Relaxed surfaces of SbNb4Li5F30 (P3)

Miller indices refer to the conventional cell with roughly a = 4.9 Å, c = 22.6 Å. A slab's termination, or an adsorbate's site, needn't be the most stable one. Unless it was free, the lattice is the bulk crystal's, which may come from another functional.

A (0001) slab (30 F, 5 Li, 4 Nb and 1 Sb atoms), relaxed in r2SCAN+rVV10 with the first 20 atoms held:
40
Lattice="4.9495 0 0 -2.4748 4.2864 0 0 0 34.8887" pbc="T T F"
Nb 0 2.858 13.042
F 0.798 1.487 13.977
F -1.587 2.852 13.977
F 0.788 4.235 13.977
F 1.685 0.052 16.376
F 4.062 1.433 16.376
F 1.677 2.801 16.376
Nb 2.475 1.429 17.311
F 3.252 0.085 18.565
F 0.922 1.428 18.565
F 3.25 2.774 18.565
Li 0 0 19.667
Li 0 2.858 19.663
F 1.699 0.084 20.769
F 4.027 1.429 20.769
F 1.698 2.773 20.769
Nb 2.475 1.429 22.023
F 3.266 0.057 22.962
F 0.891 1.429 22.962
F 3.267 2.801 22.962
F -0.789 1.491 7.386
F 1.578 2.858 7.386
F -0.789 4.225 7.386
Nb 0 2.858 8.333
F 0.777 1.512 9.585
F -1.554 2.857 9.585
F 0.777 4.203 9.585
Li 0 0 10.687
Li 2.475 1.429 10.688
F -0.775 1.514 11.788
F 1.551 2.858 11.788
F -0.776 4.201 11.788
F -0.725 1.391 25.381
F 1.633 2.963 25.381
F -0.908 4.219 25.381
Sb 0 0 26.438
Li 0 2.858 26.438
F 0.707 1.392 27.504
F -1.623 2.978 27.504
F 0.916 4.202 27.504

A (0001) slab (30 F, 5 Li, 4 Nb and 1 Sb atoms), relaxed in r2SCAN+rVV10 with the first 16 atoms held:
40
Lattice="4.9495 0 0 -2.4748 4.2864 0 0 0 34.9422" pbc="T T F"
Nb 2.475 1.429 13.037
F 3.266 0.057 13.976
F 0.891 1.429 13.976
F 3.267 2.801 13.976
F -0.73 1.386 16.391
F 1.64 2.961 16.391
F -0.909 4.226 16.391
Li 0 2.858 17.412
Sb 0 0 17.459
F 0.713 1.403 18.512
F -1.616 2.968 18.512
F 0.903 4.202 18.512
F -0.794 1.488 20.965
F 1.583 2.855 20.965
F -0.789 4.23 20.965
Nb 0 2.858 21.907
F 1.686 0.062 7.388
F 4.053 1.429 7.388
F 1.685 2.796 7.388
Nb 2.475 1.429 8.334
F 3.251 0.084 9.587
F 0.922 1.429 9.587
F 3.251 2.773 9.587
Li 0 0 10.69
Li 0 2.858 10.687
F 1.698 0.083 11.788
F 4.028 1.429 11.788
F 1.698 2.774 11.788
F 0.777 1.511 23.155
F -1.554 2.858 23.155
F 0.778 4.203 23.155
Li 0 0 24.255
Li 2.475 1.429 24.253
F -0.776 1.513 25.355
F 1.553 2.858 25.355
F -0.776 4.202 25.355
Nb 0 2.858 26.609
F 0.79 1.491 27.555
F -1.579 2.857 27.555
F 0.789 4.225 27.555

A (0001) slab (60 F, 10 Li, 8 Nb and 2 Sb atoms), relaxed in r2SCAN+rVV10 with the first 41 atoms held:
80
Lattice="4.9495 0 0 -2.4748 4.2864 0 0 0 57.4502" pbc="T T F"
Nb 2.475 1.429 17.311
F 3.252 0.085 18.565
F 0.922 1.428 18.565
F 3.25 2.774 18.565
Li 0 0 19.667
Li 0 2.858 19.663
F 1.699 0.084 20.769
F 4.027 1.429 20.769
F 1.698 2.773 20.769
Nb 2.475 1.429 22.023
F 3.266 0.057 22.962
F 0.891 1.429 22.962
F 3.267 2.801 22.962
F -0.73 1.386 25.377
F 1.64 2.961 25.377
F -0.909 4.226 25.377
Sb 0 0 26.445
Li 0 2.858 26.398
F 0.713 1.403 27.499
F -1.616 2.968 27.499
F 0.903 4.202 27.499
F -0.794 1.488 29.951
F 1.583 2.855 29.951
F -0.789 4.23 29.951
Nb 0 2.858 30.893
F 0.776 1.512 32.146
F -1.553 2.858 32.146
F 0.777 4.202 32.146
Li 0 0 33.249
Li 2.475 1.429 33.246
F -0.776 1.513 34.35
F 1.552 2.858 34.35
F -0.777 4.202 34.35
Nb 0 2.858 35.603
F 0.798 1.487 36.538
F -1.587 2.852 36.538
F 0.788 4.235 36.538
F 1.685 0.052 38.938
F 4.062 1.433 38.938
F 1.677 2.801 38.938
Nb 2.475 1.429 39.873
F -0.789 1.491 7.384
F 1.578 2.858 7.384
F -0.789 4.224 7.384
Nb 0 2.858 8.33
F 0.777 1.512 9.582
F -1.554 2.857 9.582
F 0.777 4.203 9.582
Li 0 0 10.684
Li 2.475 1.429 10.684
F -0.775 1.514 11.785
F 1.551 2.858 11.785
F -0.776 4.201 11.785
Nb 0 2.858 13.039
F 0.798 1.487 13.973
F -1.586 2.852 13.973
F 0.788 4.234 13.973
F 1.686 0.053 16.376
F 4.061 1.434 16.376
F 1.677 2.8 16.376
F 3.251 0.085 41.125
F 0.923 1.428 41.125
F 3.25 2.773 41.125
Li 0 0 42.228
Li 0 2.858 42.224
F 1.699 0.085 43.328
F 4.027 1.429 43.328
F 1.699 2.773 43.328
Nb 2.475 1.429 44.581
F 3.266 0.057 45.519
F 0.891 1.429 45.519
F 3.267 2.8 45.519
F -0.725 1.391 47.939
F 1.633 2.963 47.939
F -0.908 4.219 47.939
Sb 0 0 48.996
Li 0 2.858 48.996
F 0.707 1.392 50.063
F -1.623 2.978 50.063
F 0.916 4.203 50.063
